Relaxed surfaces of AuInTe2 (I-42d)

Miller indices refer to the conventional cell with roughly a = 6.4 Å, c = 12.7 Å. A slab's termination, or an adsorbate's site, needn't be the most stable one. Unless it was free, the lattice is the bulk crystal's, which may come from another functional.

A (116) slab (12 Au, 12 In and 24 Te atoms), relaxed in r2SCAN+rVV10 with the first 24 atoms held:
48
Lattice="9.0532 0 0 0 15.0114 0 0 0 26.422" pbc="T T F"
Au 0 6.822 11.028
In 4.527 6.822 11.028
Au 2.263 14.327 11.028
In 6.79 14.327 11.028
Te 2.321 1.993 11.535
Te 6.732 2.097 11.486
Te 8.995 9.498 11.535
Te 4.584 9.603 11.486
In 0 2.727 12.958
Au 4.527 2.727 12.958
In 2.263 10.232 12.958
Au 6.79 10.232 12.958
Te 0.058 5.508 13.415
Te 2.205 13.014 13.415
Te 4.469 5.403 13.464
Te 6.848 12.909 13.464
Au 2.263 6.137 14.887
In 6.79 6.137 14.887
Au 0 13.643 14.887
In 4.527 13.643 14.887
Te 4.584 1.413 15.344
Te 6.732 8.919 15.344
Te 8.995 1.309 15.394
Te 2.321 8.814 15.394
Te 9.041 2.821 7.515
Au 9.041 0.483 8.562
In 7.323 10.693 9.156
Te 2.24 6.504 9.442
Te 4.49 14.168 9.392
Au 7.564 3.936 9.512
Te 6.788 6.46 9.474
In 1.387 3.901 9.629
Te 0.023 13.242 9.803
Au 4.728 11.682 9.952
In 0.049 10.456 15.741
In 2.331 2.155 16.811
Au 6.804 1.789 16.967
Te 6.787 4.668 17.299
Te 1.884 4.842 17.335
Te 4.796 12.16 17.271
Au 5.093 8.71 17.367
Te 0.182 12.656 17.627
In 6.779 14.127 17.717
In 4.373 5.883 18.009
Au 2.66 13.585 17.995
Te 3.05 0.841 19.308
Te 5.815 1.173 19.501
Te 3.939 8.041 19.576
